Relaxed surfaces of NiAsSb (P213)

Miller indices refer to the conventional cell with roughly a = 6.0 Å. A slab's termination, or an adsorbate's site, needn't be the most stable one. Unless it was free, the lattice is the bulk crystal's, which may come from another functional.

A (100) slab with H added as an adsorbate (8 As, 1 H, 8 Ni and 8 Sb atoms), relaxed in r2SCAN with the first 12 atoms held:
25
Lattice="6.011 0 0 0 6.011 0 0 0 24.8285" pbc="T T F"
Sb 2.603 3.609 6.063
As 5.621 2.411 6.261
Ni 1.582 1.445 6.839
Ni 4.745 4.398 7.108
As 0.902 5.277 7.32
Sb 3.881 0.718 7.36
Sb 0.489 2.312 8.973
As 3.473 3.678 8.973
Ni 1.397 4.597 9.609
Ni 4.229 1.541 9.779
As 2.073 0.727 10.4
Sb 5.076 5.251 10.362
As 5.069 2.297 11.904
Sb 2.049 3.768 11.949
Ni 1.205 1.46 12.6
Ni 4.367 4.432 12.716
Sb 3.521 0.735 13.29
As 0.455 5.315 13.374
Sb 0.638 2.306 14.982
As 3.65 3.783 15.009
Ni 1.484 4.637 15.397
Ni 4.326 1.576 15.54
As 2.304 0.674 16.229
Sb 5.318 5.42 16.328
H 2.061 0.902 17.713

A (100) slab with H added as an adsorbate (8 As, 1 H, 8 Ni and 8 Sb atoms), relaxed in r2SCAN with the first 12 atoms held:
25
Lattice="6.011 0 0 0 6.011 0 0 0 24.8285" pbc="T T F"
Sb 2.603 3.609 6.063
As 5.621 2.411 6.261
Ni 1.582 1.445 6.839
Ni 4.745 4.398 7.108
As 0.902 5.277 7.32
Sb 3.881 0.718 7.36
Sb 0.489 2.312 8.973
As 3.473 3.678 8.973
Ni 1.397 4.597 9.609
Ni 4.229 1.541 9.779
As 2.073 0.727 10.4
Sb 5.076 5.251 10.362
As 5.052 2.277 11.933
Sb 2.055 3.757 11.932
Ni 1.188 1.465 12.547
Ni 4.372 4.424 12.75
As 0.471 5.32 13.294
Sb 3.461 0.704 13.361
Sb 0.713 2.298 14.986
As 3.716 3.733 15.008
Ni 1.565 4.617 15.366
Ni 4.414 1.562 15.558
As 2.426 0.614 16.136
Sb 5.377 5.369 16.288
H 5.15 5.038 17.961

A (100) slab with H added as an adsorbate (8 As, 1 H, 8 Ni and 8 Sb atoms), relaxed in r2SCAN with the first 12 atoms held:
25
Lattice="6.011 0 0 0 6.011 0 0 0 24.8285" pbc="T T F"
Sb 2.603 3.609 6.063
As 5.621 2.411 6.261
Ni 1.582 1.445 6.839
Ni 4.745 4.398 7.108
As 0.902 5.277 7.32
Sb 3.881 0.718 7.36
Sb 0.489 2.312 8.973
As 3.473 3.678 8.973
Ni 1.397 4.597 9.609
Ni 4.229 1.541 9.779
As 2.073 0.727 10.4
Sb 5.076 5.251 10.362
As 5.034 2.246 11.959
Sb 2.018 3.722 11.977
Ni 1.163 1.404 12.581
Ni 4.368 4.408 12.613
Sb 3.447 0.638 13.378
As 0.413 5.256 13.404
H 4.002 3.919 14.149
Sb 0.544 2.133 15.024
Ni 1.389 4.436 15.419
Ni 4.316 1.324 15.685
As 3.533 3.505 15.67
As 2.3 0.414 16.044
Sb 5.342 5.254 16.57

A (100) slab (8 As, 8 Ni and 8 Sb atoms), relaxed in r2SCAN with the first 12 atoms held:
24
Lattice="6.011 0 0 0 6.011 0 0 0 24.8285" pbc="T T F"
Sb 2.603 3.609 6.063
As 5.621 2.411 6.261
Ni 1.582 1.445 6.839
Ni 4.745 4.398 7.108
As 0.902 5.277 7.32
Sb 3.881 0.718 7.36
Sb 0.489 2.312 8.973
As 3.473 3.678 8.973
Ni 1.397 4.597 9.609
Ni 4.229 1.541 9.779
As 2.073 0.727 10.4
Sb 5.076 5.251 10.362
As 5.077 2.282 11.928
Sb 2.068 3.764 11.965
Ni 1.221 1.468 12.548
Ni 4.398 4.42 12.715
Sb 3.491 0.694 13.35
As 0.462 5.343 13.351
Sb 0.876 2.288 14.964
As 3.909 3.738 15.001
Ni 1.74 4.619 15.209
Ni 4.588 1.558 15.48
As 2.615 0.592 16.06
Sb 5.609 5.407 16.251

A (100) slab with CO added as an adsorbate (8 As, 1 C, 8 Ni, 1 O and 8 Sb atoms), relaxed in r2SCAN with the first 12 atoms held:
26
Lattice="6.011 0 0 0 6.011 0 0 0 24.8285" pbc="T T F"
Sb 2.603 3.609 6.063
As 5.621 2.411 6.261
Ni 1.582 1.445 6.839
Ni 4.745 4.398 7.108
As 0.902 5.277 7.32
Sb 3.881 0.718 7.36
Sb 0.489 2.312 8.973
As 3.473 3.678 8.973
Ni 1.397 4.597 9.609
Ni 4.229 1.541 9.779
As 2.073 0.727 10.4
Sb 5.076 5.251 10.362
As 5.076 2.272 11.938
Sb 2.07 3.749 11.937
Ni 1.233 1.438 12.557
Ni 4.386 4.425 12.705
As 0.462 5.303 13.326
Sb 3.531 0.721 13.453
Sb 0.784 2.186 14.948
As 3.775 3.735 14.936
Ni 1.598 4.542 15.217
Ni 4.45 1.558 15.732
As 2.37 0.463 16.23
Sb 5.479 5.286 16.297
C 4.573 2.11 17.43
O 4.609 2.41 18.532
